Relaxed surfaces of CoNi3 (Pmma)

Miller indices refer to the conventional cell with roughly a = 4.0 Å, b = 4.9 Å, c = 4.3 Å. A slab's termination, or an adsorbate's site, needn't be the most stable one. Unless it was free, the lattice is the bulk crystal's, which may come from another functional.

A (100) slab (6 Co and 18 Ni atoms, net moment 24.8 μB), relaxed in r2SCAN:
24
Lattice="4.3015 0 0 0 4.9052 0 0 0 24.037" pbc="T T F"
Ni 0.7 1.233 7.039
Ni 2.834 2.453 7.039
Ni 0.7 3.672 7.039
Co 2.841 0 7.065
Co 1.451 0 9.002
Ni 3.605 1.233 9.005
Ni 1.437 2.453 9.031
Ni 3.605 3.672 9.005
Co 2.833 0 11.016
Ni 0.69 1.225 11.018
Ni 2.853 2.453 11.018
Ni 0.69 3.68 11.018
Co 1.469 0 13.021
Ni 3.612 1.225 13.019
Ni 1.449 2.453 13.019
Ni 3.612 3.68 13.019
Co 2.851 0 15.035
Ni 0.697 1.233 15.032
Ni 2.864 2.453 15.006
Ni 0.697 3.672 15.032
Co 1.46 0 16.972
Ni 3.602 1.233 16.998
Ni 1.468 2.453 16.998
Ni 3.602 3.672 16.998

A (001) slab (6 Co and 18 Ni atoms, net moment 25.2 μB), relaxed in r2SCAN:
24
Lattice="4.0068 0 0 0 4.9052 0 0 0 25.5422" pbc="T T F"
Ni 3.005 1.232 7.132
Ni 3.005 3.673 7.132
Ni 1.002 2.453 7.717
Co 1.002 0 7.769
Co 3.005 0 9.2
Ni 3.005 2.453 9.165
Ni 1.002 1.233 9.92
Ni 1.002 3.673 9.92
Ni 3.005 1.23 11.321
Ni 3.005 3.675 11.321
Co 1.002 0 12.069
Ni 1.002 2.453 12.069
Co 3.005 0 13.473
Ni 3.005 2.453 13.474
Ni 1.002 1.23 14.221
Ni 1.002 3.675 14.221
Ni 3.005 1.233 15.622
Ni 3.005 3.673 15.622
Co 1.002 0 16.343
Ni 1.002 2.453 16.377
Co 3.005 0 17.774
Ni 3.005 2.453 17.825
Ni 1.002 1.232 18.41
Ni 1.002 3.673 18.41

A (021) slab (10 Co and 30 Ni atoms, net moment 41.2 μB), relaxed in r2SCAN:
40
Lattice="4.0068 0 0 0 9.9032 0 0 0 23.2391" pbc="T T F"
Ni 1.002 1.231 7.124
Co 1.002 3.714 7.143
Ni 1.002 6.192 7.119
Ni 1.002 8.649 7.133
Ni 3.005 7.422 7.644
Ni 3.005 2.461 7.69
Co 3.005 4.961 7.706
Ni 3.005 9.891 7.688
Ni 1.002 0.002 9.183
Ni 1.002 2.458 9.168
Ni 1.002 4.96 9.177
Co 1.002 7.442 9.153
Ni 3.005 1.214 9.835
Ni 3.005 3.707 9.826
Ni 3.005 6.184 9.829
Co 3.005 8.645 9.798
Co 1.002 1.27 11.293
Ni 1.002 3.741 11.283
Ni 1.002 6.209 11.285
Ni 1.002 8.683 11.292
Co 3.005 2.467 11.946
Ni 3.005 4.956 11.947
Ni 3.005 7.431 11.954
Ni 3.005 9.899 11.956
Ni 1.002 0.03 13.413
Ni 1.002 2.523 13.404
Co 1.002 4.995 13.441
Ni 1.002 7.456 13.41
Ni 3.005 1.279 14.071
Ni 3.005 3.735 14.056
Co 3.005 6.198 14.086
Ni 3.005 8.68 14.062
Ni 1.002 1.276 15.549
Co 1.002 8.679 15.533
Ni 1.002 3.749 15.552
Ni 1.002 6.218 15.595
Co 3.005 0.023 16.096
Ni 3.005 2.506 16.115
Ni 3.005 4.991 16.106
Ni 3.005 7.448 16.12

A (010) slab (12 Co and 36 Ni atoms, net moment 49.5 μB), relaxed in r2SCAN:
48
Lattice="4.0068 0 0 0 8.603 0 0 0 28.7355" pbc="T T F"
Ni 1.002 5.783 7.175
Ni 3.005 7.122 7.175
Ni 3.005 4.934 8.235
Ni 1.002 7.971 8.235
Ni 3.005 0.69 8.291
Ni 1.002 3.611 8.291
Co 1.002 1.478 9.429
Co 3.005 2.823 9.429
Co 1.002 5.762 9.462
Co 3.005 7.142 9.462
Ni 3.005 0.688 10.689
Ni 1.002 3.613 10.689
Ni 3.005 4.998 10.702
Ni 1.002 7.907 10.702
Ni 1.002 1.452 11.902
Ni 3.005 2.849 11.902
Ni 1.002 5.752 11.926
Ni 3.005 7.152 11.926
Ni 3.005 0.69 13.13
Ni 1.002 3.612 13.13
Ni 3.005 4.997 13.143
Ni 1.002 7.908 13.143
Co 1.002 1.464 14.354
Co 3.005 2.838 14.354
Co 1.002 5.765 14.382
Co 3.005 7.139 14.382
Ni 3.005 0.695 15.592
Ni 1.002 3.606 15.592
Ni 3.005 4.991 15.606
Ni 1.002 7.913 15.606
Ni 1.002 1.451 16.81
Ni 3.005 2.851 16.81
Ni 1.002 5.754 16.834
Ni 3.005 7.151 16.834
Ni 3.005 0.696 18.033
Ni 1.002 3.605 18.033
Ni 3.005 4.99 18.047
Ni 1.002 7.915 18.047
Co 1.002 1.461 19.273
Co 3.005 2.841 19.273
Co 1.002 5.78 19.307
Co 3.005 7.125 19.307
Ni 3.005 4.992 20.444
Ni 1.002 7.913 20.444
Ni 3.005 0.632 20.501
Ni 1.002 3.669 20.501
Ni 1.002 1.481 21.56
Ni 3.005 2.82 21.56
